Relaxed surfaces of CaLaZn10 (P6/mmm)

Miller indices refer to the conventional cell with roughly a = 5.4 Å, c = 8.4 Å. A slab's termination, or an adsorbate's site, needn't be the most stable one. Unless it was free, the lattice is the bulk crystal's, which may come from another functional.

A (11-21) slab (10 Ca, 10 La and 100 Zn atoms), relaxed in r2SCAN:
120
Lattice="9.3272 0 0 0 17.5477 0 0 0 28.453" pbc="T T F"
La 0 3.761 7.881
Zn 3.23 3.776 7.865
Zn 6.097 3.776 7.865
Zn 2.31 1.532 8.547
Zn 7.017 1.532 8.547
Zn 2.253 10.142 8.639
Zn 7.074 10.142 8.639
Zn 4.664 5.729 8.741
Zn 0 14.76 8.927
Zn 3.24 7.841 8.983
Zn 6.087 7.841 8.983
Ca 0 7.932 9.063
Zn 1.569 16.741 9.13
Zn 7.759 16.741 9.13
Ca 4.664 16.777 9.119
Zn 2.237 5.565 9.574
Zn 7.09 5.565 9.574
Zn 0 1.142 9.715
Zn 4.664 9.854 9.745
Zn 2.281 14.352 9.738
Zn 7.046 14.352 9.738
Zn 3.3 12.063 9.897
Zn 6.027 12.063 9.897
La 0 11.853 10.253
Zn 1.56 3.18 10.422
Zn 7.767 3.18 10.422
La 4.664 3.04 10.487
Zn 0 5.171 10.934
Zn 4.664 13.979 10.937
Zn 2.364 0.737 11.088
Zn 6.963 0.737 11.088
Zn 2.372 9.445 11.086
Zn 6.955 9.445 11.086
Zn 1.551 7.076 11.653
Ca 4.664 7.108 11.682
Zn 7.776 7.076 11.653
Zn 3.112 15.881 11.697
Zn 6.215 15.881 11.697
Ca 0 15.956 11.778
Zn 0 9.08 12.239
Zn 2.322 13.459 12.219
Zn 7.006 13.459 12.219
Zn 2.353 4.73 12.313
Zn 6.974 4.73 12.313
Zn 4.664 0.284 12.405
La 4.664 11.104 12.739
La 0 2.329 12.924
Zn 1.517 11.087 12.919
Zn 7.81 11.087 12.919
Zn 3.126 2.306 13.074
Zn 6.201 2.306 13.074
Zn 0 13.113 13.546
Zn 4.664 4.343 13.585
Zn 2.317 8.649 13.571
Zn 7.01 8.649 13.571
Zn 2.343 17.441 13.643
Zn 6.984 17.441 13.643
Ca 0 6.295 14.227
Zn 3.102 6.295 14.227
Zn 6.225 6.295 14.227
Zn 1.601 15.069 14.227
Ca 4.664 15.069 14.227
Zn 7.726 15.069 14.227
Zn 2.343 12.696 14.81
Zn 6.984 12.696 14.81
Zn 2.317 3.941 14.882
Zn 7.01 3.941 14.882
Zn 4.664 8.247 14.868
Zn 0 17.025 14.907
Zn 3.126 10.284 15.379
Zn 6.201 10.284 15.379
Zn 1.517 1.503 15.534
Zn 7.81 1.503 15.534
La 0 10.261 15.529
La 4.664 1.486 15.714
Zn 4.664 12.306 16.048
Zn 2.353 7.861 16.14
Zn 6.974 7.861 16.14
Zn 0 3.51 16.214
Zn 2.322 16.678 16.234
Zn 7.006 16.678 16.234
Ca 0 14.182 16.675
Zn 1.551 5.514 16.8
Ca 4.664 5.483 16.771
Zn 7.776 5.514 16.8
Zn 3.112 14.257 16.756
Zn 6.215 14.257 16.756
Zn 2.372 3.145 17.367
Zn 6.955 3.145 17.367
Zn 2.364 11.853 17.365
Zn 6.963 11.853 17.365
Zn 0 7.419 17.519
Zn 4.664 16.159 17.516
Zn 1.56 9.41 18.031
Zn 7.767 9.41 18.031
La 4.664 9.55 17.966
La 0 0.737 18.2
Zn 3.3 0.527 18.556
Zn 6.027 0.527 18.556
Zn 4.664 2.737 18.708
Zn 0 11.448 18.738
Zn 2.281 15.786 18.715
Zn 7.046 15.786 18.715
Zn 2.237 7.025 18.879
Zn 7.09 7.025 18.879
Zn 1.569 13.397 19.323
Ca 4.664 13.361 19.334
Zn 7.759 13.397 19.323
Ca 0 4.658 19.39
Zn 3.24 4.749 19.47
Zn 6.087 4.749 19.47
Zn 0 15.378 19.526
Zn 4.664 6.861 19.712
Zn 2.253 2.448 19.814
Zn 7.074 2.448 19.814
Zn 2.31 11.058 19.906
Zn 7.017 11.058 19.906
La 0 8.829 20.572
Zn 3.23 8.814 20.588
Zn 6.097 8.814 20.588

A (11-23) slab (12 Ca, 12 La and 120 Zn atoms), relaxed in r2SCAN:
144
Lattice="9.3272 0 0 0 23.236 0 0 0 27.2516" pbc="T T F"
Zn 3.283 0.056 7.957
Zn 6.044 0.056 7.957
Ca 0 0.168 7.961
Zn 2.296 2.464 8.393
Zn 7.031 2.464 8.393
Zn 2.166 14.17 8.46
Zn 7.162 14.17 8.46
Zn 3.256 16.541 8.549
Zn 6.071 16.541 8.549
Zn 1.426 4.882 8.629
Zn 7.901 4.882 8.629
Zn 0 19.738 8.613
La 4.664 4.82 8.738
Zn 4.664 8.002 8.685
La 0 16.459 8.775
Zn 2.391 7.214 9.221
Zn 6.936 7.214 9.221
Zn 2.243 18.812 9.223
Zn 7.085 18.812 9.223
Zn 4.664 1.658 9.324
Zn 0 13.06 9.262
Ca 0 9.813 9.625
Zn 1.661 21.357 9.6
Zn 7.666 21.357 9.6
Ca 4.664 21.261 9.727
Zn 3.124 9.688 9.763
Zn 6.203 9.688 9.763
Zn 0 6.42 10.104
Zn 2.241 12.088 10.119
Zn 7.086 12.088 10.119
Zn 4.664 17.975 10.156
Zn 2.252 0.58 10.262
Zn 7.075 0.58 10.262
La 4.664 14.606 10.553
La 0 3.029 10.726
Zn 3.103 3.058 10.811
Zn 6.224 3.058 10.811
Zn 1.491 14.581 10.917
Zn 7.836 14.581 10.917
Zn 4.664 11.273 11.072
Zn 2.337 5.461 11.207
Zn 6.99 5.461 11.207
Zn 2.342 16.988 11.169
Zn 6.985 16.988 11.169
Zn 0 22.774 11.185
Zn 1.501 7.894 11.585
Zn 7.826 7.894 11.585
Zn 3.104 19.443 11.611
Zn 6.223 19.443 11.611
Ca 0 19.534 11.746
Ca 4.664 7.851 11.801
Zn 2.315 21.885 12.117
Zn 7.012 21.885 12.117
Zn 4.664 4.545 12.231
Zn 2.295 10.323 12.157
Zn 7.033 10.323 12.157
Zn 0 16.194 12.226
Zn 3.091 12.835 12.54
Zn 6.236 12.835 12.54
La 4.664 1.113 12.633
Zn 1.526 1.139 12.699
Zn 7.801 1.139 12.699
La 0 12.67 12.814
Zn 0 9.35 13.129
Zn 4.664 20.95 13.068
Zn 2.289 3.595 13.201
Zn 7.038 3.595 13.201
Zn 2.365 15.229 13.239
Zn 6.962 15.229 13.239
Ca 0 6.012 13.635
Ca 4.664 17.61 13.616
Zn 1.6 17.651 13.58
Zn 7.727 17.651 13.58
Zn 3.064 5.971 13.672
Zn 6.263 5.971 13.672
Zn 2.298 8.393 14.012
Zn 7.029 8.393 14.012
Zn 4.664 14.272 14.123
Zn 2.374 20.027 14.051
Zn 6.953 20.027 14.051
Zn 0 2.672 14.184
La 4.664 10.952 14.438
La 0 22.509 14.619
Zn 3.137 22.483 14.553
Zn 6.19 22.483 14.553
Zn 1.573 10.787 14.712
Zn 7.754 10.787 14.712
Zn 4.664 7.428 15.026
Zn 0 19.077 15.021
Zn 2.348 1.737 15.134
Zn 6.979 1.737 15.134
Zn 2.369 13.299 15.095
Zn 6.958 13.299 15.095
Ca 4.664 4.088 15.506
Ca 0 15.771 15.451
Zn 1.56 4.179 15.64
Zn 7.767 4.179 15.64
Zn 3.162 15.728 15.666
Zn 6.165 15.728 15.666
Zn 2.327 18.161 16.045
Zn 7 18.161 16.045
Zn 4.664 0.848 16.066
Zn 2.322 6.633 16.082
Zn 7.005 6.633 16.082
Zn 0 12.349 16.18
Zn 3.172 9.041 16.335
Zn 6.155 9.041 16.335
Zn 1.56 20.564 16.44
Zn 7.767 20.564 16.44
La 4.664 20.593 16.525
La 0 9.016 16.698
Zn 2.412 23.042 16.989
Zn 6.915 23.042 16.989
Zn 0 5.647 17.095
Zn 2.423 11.534 17.133
Zn 6.905 11.534 17.133
Zn 4.664 17.202 17.148
Ca 0 2.361 17.525
Zn 1.54 13.934 17.488
Zn 7.788 13.934 17.488
Ca 4.664 13.809 17.627
Zn 3.002 2.265 17.652
Zn 6.325 2.265 17.652
Zn 0 21.964 17.928
Zn 2.421 4.81 18.029
Zn 6.906 4.81 18.029
Zn 4.664 10.562 17.99
Zn 2.273 16.408 18.03
Zn 7.054 16.408 18.03
La 4.664 7.163 18.476
La 0 18.802 18.514
Zn 4.664 3.884 18.638
Zn 0 15.62 18.567
Zn 3.238 18.74 18.623
Zn 6.089 18.74 18.623
Zn 1.407 7.081 18.703
Zn 7.92 7.081 18.703
Zn 2.498 9.452 18.792
Zn 6.829 9.452 18.792
Zn 2.368 21.158 18.858
Zn 6.96 21.158 18.858
Ca 4.664 0.218 19.291
Zn 1.38 0.33 19.295
Zn 7.947 0.33 19.295

A (10-10) slab (6 Ca, 6 La and 60 Zn atoms), relaxed in r2SCAN:
72
Lattice="5.3851 0 0 0 16.701 0 0 0 29.6308" pbc="T T F"
Ca 0 0.163 7.947
Zn 2.693 2.019 7.91
La 0 4.133 7.868
Zn 2.693 6.227 7.999
Zn 2.693 4.103 9.336
Zn 2.693 8.349 9.423
Zn 2.693 16.655 9.398
Zn 2.693 12.537 9.516
Zn 1.358 14.658 10.12
Zn 4.027 14.658 10.12
Zn 1.322 2.043 10.183
Zn 4.063 2.043 10.183
Zn 1.311 6.246 10.174
Zn 4.074 6.246 10.174
Zn 1.406 10.415 10.23
Zn 3.979 10.415 10.23
Zn 0 12.529 10.274
Zn 0 8.375 10.629
Zn 0 4.147 10.96
Zn 0 16.652 10.997
La 2.693 4.197 12.436
Ca 2.693 0.032 12.499
Zn 0 2.059 12.492
Zn 0 6.351 12.469
Ca 2.693 8.345 12.475
Zn 0 10.471 12.456
La 2.693 12.557 12.497
Zn 0 14.548 12.469
Zn 0 4.194 14.023
Zn 0 16.69 14.028
Zn 0 8.381 14.058
Zn 0 12.541 14.082
Zn 1.339 2.082 14.828
Zn 4.046 2.082 14.828
Zn 1.345 6.299 14.79
Zn 4.04 6.299 14.79
Zn 1.353 10.432 14.803
Zn 4.032 10.432 14.803
Zn 1.347 14.649 14.841
Zn 4.038 14.649 14.841
Zn 2.693 4.191 15.548
Zn 2.693 0.03 15.573
Zn 2.693 8.339 15.603
Zn 2.693 12.545 15.608
La 0 4.207 17.134
Ca 0 8.382 17.132
Zn 2.693 10.41 17.139
Zn 2.693 2.121 17.174
Zn 2.693 6.198 17.162
La 0 12.548 17.194
Zn 2.693 14.702 17.162
Ca 0 16.695 17.156
Zn 2.693 8.302 18.634
Zn 2.693 12.497 18.671
Zn 2.693 0.024 19.002
Zn 1.287 2.065 19.401
Zn 4.098 2.065 19.401
Zn 2.693 4.179 19.357
Zn 1.37 10.394 19.448
Zn 4.015 10.394 19.448
Zn 1.335 6.308 19.511
Zn 4.05 6.308 19.511
Zn 1.382 14.597 19.457
Zn 4.003 14.597 19.457
Zn 0 4.186 20.115
Zn 0 -0.001 20.207
Zn 0 8.305 20.233
Zn 0 12.454 20.295
Zn 0 14.578 21.632
Ca 2.693 8.513 21.684
Zn 0 10.369 21.721
La 2.693 12.483 21.763
